Relaxed structures: Pnma BaCu2Se2(101) on Fd-3m Ge(111)

1 cell of BaCu2Se2(101) on 4 of Ge(111), with [010] along [10-1]; the film is strained by −3.5% and −4.2% in the plane and +3.9% along its normal. The learned potential PET-MAD placed the film on the substrate, for up to three pairs of terminations. DFT then relaxed up to 6 Å on each side of the interface, with the rest of the substrate held and the rest of the film rigid, and the same atoms of each slab alone.

The interface (16 Ba, 32 Cu, 56 Ge, 4 H and 32 Se atoms), relaxed in r2SCAN+rVV10:
140
Lattice="4.0008 0 0 0 13.8592 0 0 0 67.2" pbc="T T F"
H 2.011 1.156 7.344
H 0.011 4.621 7.344
H 2.011 8.085 7.344
H 0.011 11.55 7.344
Ge 2.009 1.157 8.886
Ge 0.009 4.622 8.886
Ge 2.009 8.086 8.886
Ge 0.009 11.551 8.886
Ge 0.008 2.312 9.665
Ge 2.008 5.776 9.665
Ge 0.008 9.241 9.665
Ge 2.008 12.706 9.665
Ge 0.007 2.311 12.11
Ge 2.008 5.775 12.11
Ge 0.007 9.24 12.11
Ge 2.008 12.705 12.11
Ge 0.007 0 12.932
Ge 2.007 3.465 12.932
Ge 0.007 6.93 12.932
Ge 2.007 10.395 12.932
Ge 0 0 15.381
Ge 2 3.465 15.381
Ge 0 6.93 15.381
Ge 2 10.394 15.381
Ge 2 1.155 16.198
Ge 0 4.62 16.198
Ge 2 8.085 16.198
Ge 0 11.549 16.198
Ge 2 1.155 18.648
Ge 0 4.62 18.648
Ge 2 8.085 18.648
Ge 0 11.549 18.648
Ge 0 2.31 19.464
Ge 2 5.775 19.464
Ge 0 9.239 19.464
Ge 2 12.704 19.464
Ge 0 2.31 21.914
Ge 2 5.775 21.914
Ge 0 9.239 21.914
Ge 2 12.704 21.914
Ge 0 0 22.731
Ge 2 3.465 22.731
Ge 0 6.93 22.731
Ge 2 10.394 22.731
Ge 2.021 10.377 25.148
Ge 3.949 0.024 25.199
Ge 2.01 3.461 25.18
Ge 0.026 6.953 25.201
Ge 0.022 11.544 25.907
Ge 0.019 4.629 25.973
Ge 1.933 1.167 26.068
Ge 2.033 8.106 26.053
Ge 0.056 11.453 28.326
Ge 0.043 4.595 28.415
Ge 2.071 8.224 28.532
Ge 1.867 1.296 28.561
Ge 2.057 12.71 28.981
Ge 2.063 5.845 29.091
Ge 3.821 2.417 29.543
Ge 0.089 9.271 29.548
Se 2.28 11.977 31.365
Se 2.293 5.598 31.524
Cu 0.276 10.598 31.485
Cu 3.29 3.409 31.622
Ba 0.355 0.372 32.247
Cu 0.334 5.479 32.884
Ba 2.356 8.418 32.872
Se 0.662 3.123 33.56
Cu 2.373 11.829 34.031
Se 0.369 10.58 34.082
Se 2.414 0.174 34.91
Se 0.415 6.792 35.034
Cu 0.41 1.522 35.395
Ba 2.514 4.282 35.702
Cu 0.427 9.024 36.017
Cu 2.433 7.44 36.487
Ba 0.428 12.263 36.853
Cu 2.425 1.184 37.177
Se 2.428 9.709 37.401
Se 0.426 2.513 37.67
Se 2.429 5.917 38.491
Cu 0.429 4.672 38.728
Se 2.429 13.393 39.041
Ba 0.428 8.093 39.55
Cu 2.429 10.934 39.538
Ba 2.431 2.367 40.397
Cu 0.43 13.387 40.405
Se 0.43 10.928 40.9
Cu 2.431 5.793 41.22
Se 0.429 4.548 41.45
Se 2.43 7.956 42.271
Se 0.429 0.754 42.536
Cu 0.429 9.275 42.769
Ba 2.429 12.061 43.097
Cu 0.428 3.044 43.416
Cu 2.429 1.333 43.928
Ba 0.428 6.179 44.253
Cu 2.425 8.959 44.577
Se 2.428 3.624 44.801
Se 0.426 10.288 45.07
Se 2.429 13.692 45.891
Cu 0.429 12.447 46.128
Se 2.429 7.309 46.441
Ba 0.428 2.009 46.95
Cu 2.429 4.85 46.938
Cu 0.43 7.303 47.805
Ba 2.431 10.142 47.797
Se 0.43 4.844 48.3
Cu 2.431 13.568 48.62
Se 0.429 12.323 48.85
Se 2.43 1.872 49.671
Se 0.429 8.529 49.936
Cu 0.429 3.191 50.169
Ba 2.429 5.977 50.497
Cu 0.428 10.819 50.816
Cu 2.429 9.108 51.328
Ba 0.428 0.095 51.653
Cu 2.425 2.875 51.977
Se 2.428 11.4 52.201
Se 0.426 4.204 52.47
Se 2.429 7.608 53.291
Cu 0.429 6.363 53.528
Se 2.429 1.226 53.841
Ba 0.428 9.784 54.35
Cu 2.429 12.626 54.338
Ba 2.43 4.059 55.138
Cu 0.429 1.214 55.246
Se 0.429 12.615 55.718
Cu 2.431 7.44 55.918
Se 0.429 6.219 56.172
Se 2.429 9.541 57.031
Se 0.43 2.364 57.436
Cu 0.427 10.968 57.502
Ba 2.427 13.72 57.964
Cu 0.428 4.847 58.22
Cu 2.429 3.37 58.322
Ba 0.429 7.853 58.995
Cu 2.428 10.77 59.135
Se 2.428 5.382 59.569
Se 0.429 11.704 59.892

The strained slab of Pnma BaCu2Se2(101) alone (16 Ba, 32 Cu and 32 Se atoms), relaxed in r2SCAN+rVV10:
80
Lattice="4.0008 0 0 0 13.8592 0 0 0 43.2" pbc="T T F"
Se 2.474 5.967 7.098
Se 2.474 12.069 7.272
Cu 0.473 5.491 8.085
Cu 0.474 11.265 8.214
Ba 0.474 0.457 8.417
Cu 2.474 4.189 8.715
Ba 2.474 8.241 9.324
Se 0.473 3.263 9.697
Cu 2.474 11.814 9.828
Se 0.474 10.5 10.456
Se 2.475 0.163 11.077
Se 0.474 6.773 11.413
Cu 0.474 1.529 11.589
Ba 2.474 4.275 12.005
Cu 0.474 8.961 12.408
Cu 2.474 7.414 12.801
Ba 0.475 12.259 13.109
Cu 2.472 1.181 13.433
Se 2.474 9.705 13.656
Se 0.473 2.509 13.925
Se 2.475 5.913 14.746
Cu 0.476 4.668 14.983
Se 2.475 13.39 15.296
Ba 0.474 8.09 15.805
Cu 2.476 10.931 15.793
Ba 2.478 2.364 16.653
Cu 0.476 13.383 16.66
Se 0.476 10.925 17.156
Cu 2.478 5.789 17.476
Se 0.476 4.545 17.706
Se 2.476 7.952 18.527
Se 0.475 0.75 18.792
Cu 0.476 9.272 19.025
Ba 2.475 12.058 19.352
Cu 0.474 3.04 19.671
Cu 2.475 1.329 20.184
Ba 0.475 6.175 20.509
Cu 2.472 8.956 20.833
Se 2.474 3.621 21.056
Se 0.473 10.284 21.326
Se 2.475 13.689 22.146
Cu 0.476 12.444 22.383
Se 2.475 7.306 22.696
Ba 0.474 2.006 23.205
Cu 2.476 4.847 23.193
Cu 0.476 7.299 24.06
Ba 2.478 10.139 24.053
Se 0.476 4.841 24.556
Cu 2.478 13.565 24.875
Se 0.476 12.32 25.106
Se 2.476 1.868 25.927
Se 0.475 8.526 26.192
Cu 0.476 3.188 26.425
Ba 2.475 5.974 26.752
Cu 0.474 10.816 27.071
Cu 2.475 9.105 27.584
Ba 0.475 0.091 27.909
Cu 2.472 2.872 28.233
Se 2.474 11.396 28.456
Se 0.473 4.2 28.726
Se 2.475 7.605 29.546
Cu 0.476 6.36 29.783
Se 2.475 1.222 30.096
Ba 0.474 9.781 30.605
Cu 2.476 12.622 30.593
Ba 2.476 4.055 31.393
Cu 0.476 1.21 31.501
Se 0.476 12.611 31.973
Cu 2.478 7.437 32.173
Se 0.476 6.216 32.427
Se 2.476 9.538 33.286
Se 0.476 2.361 33.691
Cu 0.474 10.964 33.758
Ba 2.474 13.716 34.219
Cu 0.475 4.844 34.475
Cu 2.475 3.367 34.578
Ba 0.475 7.849 35.251
Cu 2.474 10.766 35.39
Se 2.474 5.378 35.824
Se 0.475 11.7 36.147

The interface (16 Ba, 32 Cu, 56 Ge, 4 H and 32 Se atoms), relaxed in r2SCAN+rVV10:
140
Lattice="4.0008 0 0 0 13.8592 0 0 0 67.2" pbc="T T F"
H 2.011 1.156 7.188
H 0.011 4.621 7.188
H 2.011 8.085 7.188
H 0.011 11.55 7.188
Ge 2.009 1.157 8.73
Ge 0.009 4.622 8.73
Ge 2.009 8.086 8.73
Ge 0.009 11.551 8.73
Ge 0.008 2.312 9.509
Ge 2.008 5.776 9.509
Ge 0.008 9.241 9.509
Ge 2.008 12.706 9.509
Ge 0.007 2.311 11.954
Ge 2.008 5.775 11.954
Ge 0.007 9.24 11.954
Ge 2.008 12.705 11.954
Ge 0.007 0 12.776
Ge 2.007 3.465 12.776
Ge 0.007 6.93 12.776
Ge 2.007 10.395 12.776
Ge 0 0 15.226
Ge 2 3.465 15.226
Ge 0 6.93 15.226
Ge 2 10.394 15.226
Ge 2 1.155 16.042
Ge 0 4.62 16.042
Ge 2 8.085 16.042
Ge 0 11.549 16.042
Ge 2 1.155 18.492
Ge 0 4.62 18.492
Ge 2 8.085 18.492
Ge 0 11.549 18.492
Ge 0 2.31 19.309
Ge 2 5.775 19.309
Ge 0 9.239 19.309
Ge 2 12.704 19.309
Ge 0 2.31 21.759
Ge 2 5.775 21.759
Ge 0 9.239 21.759
Ge 2 12.704 21.759
Ge 0 0 22.575
Ge 2 3.465 22.575
Ge 0 6.93 22.575
Ge 2 10.394 22.575
Ge 2.079 3.505 25.001
Ge 1.976 10.388 25.026
Ge 3.975 13.843 25.015
Ge 0.004 6.947 25.07
Ge 1.973 1.194 25.723
Ge 0.1 4.622 25.88
Ge 1.995 8.104 25.92
Ge 3.969 11.53 25.869
Ge 1.878 1.306 28.122
Ge 3.922 11.479 28.349
Ge 0.17 4.555 28.37
Ge 1.965 8.282 28.393
Ge 1.906 12.826 28.783
Ge 2.247 5.917 29.01
Ge 3.862 2.191 29.251
Ge 3.945 9.27 29.507
Se 1.719 13.276 31.201
Cu 3.736 0.869 31.3
Se 3.323 6.093 31.343
Cu 3.871 8.399 31.735
Ba 1.569 3.535 31.788
Cu 1.542 6.738 32.785
Ba 3.629 11.451 32.897
Cu 1.537 0.528 33.396
Se 1.607 9.02 33.434
Se 3.546 1.82 33.718
Se 1.509 5.156 34.62
Cu 3.513 3.931 34.822
Se 1.566 12.67 35.111
Ba 3.548 7.388 35.604
Cu 1.541 10.214 35.588
Ba 1.548 1.613 36.472
Cu 3.548 12.632 36.48
Se 3.548 10.174 36.975
Cu 1.548 5.038 37.295
Se 3.547 3.794 37.525
Se 1.547 7.201 38.346
Se 3.547 0 38.611
Cu 3.547 8.521 38.844
Ba 1.546 11.307 39.171
Cu 3.546 2.29 39.49
Cu 1.546 0.579 40.003
Ba 3.546 5.425 40.328
Cu 1.543 8.205 40.652
Se 1.545 2.87 40.876
Se 3.544 9.534 41.145
Se 1.546 12.938 41.965
Cu 3.547 11.693 42.202
Se 1.546 6.555 42.515
Ba 3.546 1.255 43.024
Cu 1.546 4.096 43.012
Cu 3.548 6.549 43.88
Ba 1.548 9.388 43.872
Se 3.548 4.09 44.375
Cu 1.548 12.814 44.695
Se 3.547 11.569 44.925
Se 1.547 1.117 45.746
Se 3.547 7.775 46.011
Cu 3.547 2.437 46.244
Ba 1.546 5.223 46.572
Cu 3.546 10.065 46.89
Cu 1.546 8.354 47.403
Ba 3.546 13.2 47.728
Cu 1.543 2.121 48.052
Se 1.545 10.646 48.276
Se 3.544 3.45 48.545
Se 1.546 6.854 49.365
Cu 3.547 5.609 49.602
Se 1.546 0.471 49.915
Ba 3.546 9.03 50.424
Cu 1.546 11.871 50.412
Cu 3.548 0.465 51.279
Ba 1.548 3.304 51.272
Se 3.548 11.865 51.775
Cu 1.548 6.73 52.095
Se 3.547 5.485 52.325
Se 1.547 8.893 53.146
Se 3.547 1.691 53.411
Cu 3.547 10.212 53.644
Ba 1.546 12.998 53.972
Cu 3.546 3.981 54.29
Cu 1.545 2.38 54.666
Ba 3.543 7.102 55.057
Cu 1.544 9.835 55.49
Se 1.546 4.587 55.657
Se 3.546 11.207 55.997
Se 1.547 0.877 56.666
Cu 3.547 13.402 57.244
Se 1.535 8.1 57.41
Ba 3.549 3.145 57.737
Cu 3.531 7.158 58.372
Ba 1.552 10.958 58.618
Cu 1.551 0.181 58.938
Cu 1.528 5.989 59.101
Se 3.553 13.153 59.824
Se 3.528 5.372 60.03

The strained slab of Pnma BaCu2Se2(101) alone (16 Ba, 32 Cu and 32 Se atoms), relaxed in r2SCAN+rVV10:
80
Lattice="4.0008 0 0 0 13.8592 0 0 0 43.2" pbc="T T F"
Se 1.583 13.651 7.017
Se 3.58 6.054 7.363
Cu 3.583 0.648 7.838
Ba 1.579 3.581 7.942
Cu 3.58 8.051 8.623
Cu 1.579 6.604 8.698
Ba 3.581 11.582 8.947
Cu 1.581 0.483 9.413
Se 1.58 9.087 9.509
Se 3.581 1.911 9.926
Se 1.58 5.22 10.749
Cu 3.58 4.012 11.034
Se 1.581 12.707 11.206
Cu 1.581 10.26 11.685
Ba 3.58 7.39 11.776
Ba 1.582 1.646 12.594
Cu 3.581 12.666 12.601
Se 3.581 10.207 13.097
Cu 1.582 5.072 13.417
Se 3.581 3.827 13.647
Se 1.58 7.234 14.468
Se 3.58 0.033 14.733
Cu 3.581 8.554 14.966
Ba 1.579 11.34 15.293
Cu 3.579 2.323 15.612
Cu 1.58 0.612 16.125
Ba 3.58 5.458 16.45
Cu 1.576 8.238 16.774
Se 1.579 2.903 16.997
Se 3.578 9.567 17.267
Se 1.58 12.971 18.087
Cu 3.581 11.726 18.325
Se 1.58 6.588 18.637
Ba 3.58 1.288 19.146
Cu 1.58 4.129 19.134
Cu 3.581 6.582 20.002
Ba 1.582 9.421 19.994
Se 3.581 4.123 20.497
Cu 1.582 12.847 20.817
Se 3.581 11.602 21.047
Se 1.58 1.151 21.868
Se 3.58 7.808 22.133
Cu 3.581 2.47 22.366
Ba 1.579 5.256 22.694
Cu 3.579 10.098 23.012
Cu 1.58 8.387 23.525
Ba 3.58 13.233 23.85
Cu 1.576 2.154 24.174
Se 1.579 10.679 24.398
Se 3.578 3.483 24.667
Se 1.58 6.887 25.488
Cu 3.581 5.642 25.724
Se 1.58 0.504 26.037
Ba 3.58 9.063 26.546
Cu 1.58 11.905 26.534
Cu 3.581 0.498 27.401
Ba 1.582 3.337 27.394
Se 3.581 11.898 27.897
Cu 1.582 6.763 28.217
Se 3.581 5.518 28.447
Se 1.58 8.926 29.268
Se 3.58 1.724 29.533
Cu 3.581 10.245 29.766
Ba 1.579 13.031 30.094
Cu 3.579 4.014 30.412
Cu 1.579 2.413 30.788
Ba 3.576 7.135 31.179
Cu 1.577 9.868 31.612
Se 1.58 4.62 31.779
Se 3.58 11.24 32.119
Se 1.581 0.91 32.788
Cu 3.58 13.435 33.366
Se 1.568 8.133 33.532
Ba 3.582 3.179 33.859
Cu 3.565 7.191 34.494
Ba 1.586 10.991 34.74
Cu 1.585 0.214 35.06
Cu 1.562 6.022 35.223
Se 3.586 13.186 35.946
Se 3.562 5.405 36.152

The interface (16 Ba, 32 Cu, 56 Ge, 4 H and 32 Se atoms), relaxed in r2SCAN+rVV10:
140
Lattice="4.0008 0 0 0 13.8592 0 0 0 67.2" pbc="T T F"
H 2.011 1.156 6.764
H 0.011 4.621 6.764
H 2.011 8.085 6.764
H 0.011 11.55 6.764
Ge 2.009 1.157 8.306
Ge 0.009 4.622 8.306
Ge 2.009 8.086 8.306
Ge 0.009 11.551 8.306
Ge 0.008 2.312 9.085
Ge 2.008 5.776 9.085
Ge 0.008 9.241 9.085
Ge 2.008 12.706 9.085
Ge 0.007 2.311 11.53
Ge 2.008 5.775 11.53
Ge 0.007 9.24 11.53
Ge 2.008 12.705 11.53
Ge 0.007 0 12.352
Ge 2.007 3.465 12.352
Ge 0.007 6.93 12.352
Ge 2.007 10.395 12.352
Ge 0 0 14.801
Ge 2 3.465 14.801
Ge 0 6.93 14.801
Ge 2 10.394 14.801
Ge 2 1.155 15.618
Ge 0 4.62 15.618
Ge 2 8.085 15.618
Ge 0 11.549 15.618
Ge 2 1.155 18.068
Ge 0 4.62 18.068
Ge 2 8.085 18.068
Ge 0 11.549 18.068
Ge 0 2.31 18.884
Ge 2 5.775 18.884
Ge 0 9.239 18.884
Ge 2 12.704 18.884
Ge 0 2.31 21.334
Ge 2 5.775 21.334
Ge 0 9.239 21.334
Ge 2 12.704 21.334
Ge 0 0 22.151
Ge 2 3.465 22.151
Ge 0 6.93 22.151
Ge 2 10.394 22.151
Ge 1.998 3.436 24.567
Ge 3.998 6.968 24.618
Ge 3.998 13.825 24.598
Ge 1.998 10.364 24.669
Ge 3.998 4.638 25.267
Ge 1.998 1.121 25.383
Ge 3.998 11.543 25.485
Ge 1.998 8.063 25.556
Ge 3.995 4.596 27.656
Ge 1.995 0.959 27.835
Ge 3.994 11.463 28.004
Ge 1.995 7.977 28.084
Ge 3.995 2.26 28.351
Ge 1.995 5.502 28.727
Ge 3.996 9.198 28.933
Ge 1.994 12.588 28.858
Se 3.995 2.713 30.698
Cu 1.994 4.034 30.773
Ba 3.994 6.546 31.142
Cu 3.994 9.816 31.319
Se 1.994 8.84 32.108
Se 3.994 12.363 32.668
Se 1.994 4.899 33.193
Cu 1.994 13.227 33.494
Ba 3.994 2.3 33.725
Cu 1.993 7.202 34.034
Cu 3.994 5.567 34.516
Ba 1.993 10.398 34.784
Cu 3.994 13.087 35.123
Se 3.994 7.867 35.382
Se 1.994 0.637 35.648
Se 3.993 4.038 36.459
Cu 1.994 2.793 36.696
Se 3.994 11.514 37.008
Ba 1.993 6.214 37.518
Cu 3.994 9.055 37.505
Ba 3.996 0.488 38.365
Cu 1.994 11.508 38.373
Se 1.994 9.049 38.868
Cu 3.996 3.913 39.188
Se 1.994 2.669 39.418
Se 3.994 6.076 40.239
Se 1.993 12.734 40.504
Cu 1.994 7.396 40.737
Ba 3.993 10.182 41.065
Cu 1.992 1.165 41.383
Cu 3.993 13.313 41.896
Ba 1.993 4.3 42.221
Cu 3.99 7.08 42.545
Se 3.993 1.745 42.769
Se 1.991 8.409 43.038
Se 3.993 11.813 43.859
Cu 1.994 10.568 44.096
Se 3.994 5.43 44.409
Ba 1.993 0.13 44.918
Cu 3.994 2.971 44.906
Cu 1.994 5.423 45.773
Ba 3.996 8.263 45.765
Se 1.994 2.965 46.268
Cu 3.996 11.689 46.588
Se 1.994 10.444 46.818
Se 3.994 13.852 47.639
Se 1.993 6.65 47.904
Cu 1.994 1.312 48.137
Ba 3.993 4.098 48.465
Cu 1.992 8.94 48.783
Cu 3.993 7.229 49.296
Ba 1.993 12.075 49.621
Cu 3.99 0.996 49.945
Se 3.993 9.521 50.169
Se 1.991 2.325 50.438
Se 3.993 5.729 51.259
Cu 1.994 4.484 51.496
Se 3.994 13.206 51.809
Ba 1.993 7.905 52.318
Cu 3.994 10.746 52.306
Ba 3.996 2.179 53.165
Cu 1.994 13.199 53.173
Se 1.994 10.74 53.668
Cu 3.996 5.605 53.988
Se 1.994 4.36 54.218
Se 3.994 7.714 55.101
Se 1.994 0.524 55.306
Cu 1.993 9.133 55.497
Ba 3.993 11.889 55.824
Cu 1.99 2.826 56.091
Cu 3.992 1.09 56.723
Cu 3.99 9.039 57.141
Ba 1.991 6.071 57.162
Se 3.992 3.469 57.37
Se 1.99 9.963 57.945
Cu 1.992 12.269 58.57
Se 3.991 13.51 58.766
Ba 1.991 2.046 59.48
Cu 3.998 4.677 59.506
Se 1.999 5.216 60.451

The strained slab of Pnma BaCu2Se2(101) alone (16 Ba, 32 Cu and 32 Se atoms), relaxed in r2SCAN+rVV10:
80
Lattice="4.0008 0 0 0 13.8592 0 0 0 44.8" pbc="T T F"
Se 3.993 3.072 7.3
Cu 1.993 3.615 8.198
Ba 3.992 6.251 8.253
Se 1.992 8.656 9.002
Cu 3.992 9.9 9.169
Se 3.994 12.223 9.778
Se 1.993 4.831 10.366
Ba 3.993 2.233 10.558
Cu 1.993 13.091 10.616
Cu 1.991 7.181 11.023
Cu 3.993 5.495 11.633
Ba 1.992 10.267 11.891
Cu 3.993 13.032 12.222
Se 3.992 7.788 12.445
Se 1.993 0.601 12.634
Se 3.992 3.949 13.518
Cu 1.993 2.704 13.755
Se 3.992 11.426 14.067
Ba 1.991 6.125 14.577
Cu 3.993 8.966 14.564
Ba 3.994 0.399 15.424
Cu 1.993 11.419 15.432
Se 1.993 8.96 15.927
Cu 3.994 3.825 16.247
Se 1.993 2.58 16.477
Se 3.993 5.988 17.298
Se 1.992 12.645 17.563
Cu 1.993 7.307 17.796
Ba 3.992 10.093 18.124
Cu 1.991 1.076 18.442
Cu 3.992 13.224 18.955
Ba 1.992 4.211 19.28
Cu 3.989 6.991 19.604
Se 3.991 1.657 19.828
Se 1.99 8.32 20.097
Se 3.992 11.724 20.918
Cu 1.993 10.479 21.155
Se 3.992 5.342 21.468
Ba 1.991 0.041 21.977
Cu 3.993 2.882 21.965
Cu 1.993 5.335 22.832
Ba 3.994 8.174 22.824
Se 1.993 2.876 23.327
Cu 3.994 11.6 23.647
Se 1.993 10.355 23.877
Se 3.993 13.763 24.698
Se 1.992 6.561 24.963
Cu 1.993 1.223 25.196
Ba 3.992 4.009 25.524
Cu 1.991 8.851 25.843
Cu 3.992 7.14 26.355
Ba 1.992 11.986 26.68
Cu 3.989 0.907 27.004
Se 3.991 9.432 27.228
Se 1.99 2.236 27.497
Se 3.992 5.64 28.318
Cu 1.993 4.395 28.555
Se 3.992 13.117 28.868
Ba 1.991 7.816 29.377
Cu 3.993 10.658 29.364
Ba 3.994 2.091 30.224
Cu 1.993 13.11 30.232
Se 1.993 10.651 30.727
Cu 3.994 5.516 31.047
Se 1.993 4.271 31.277
Se 3.993 7.625 32.16
Se 1.992 0.436 32.365
Cu 1.992 9.044 32.556
Ba 3.992 11.8 32.883
Cu 1.988 2.737 33.15
Cu 3.991 1.001 33.782
Ba 1.99 5.983 34.221
Cu 3.988 8.95 34.2
Se 3.99 3.38 34.428
Se 1.989 9.874 35.004
Cu 1.991 12.181 35.629
Se 3.99 13.421 35.825
Ba 1.99 1.957 36.539
Cu 3.997 4.588 36.565
Se 1.997 5.128 37.51
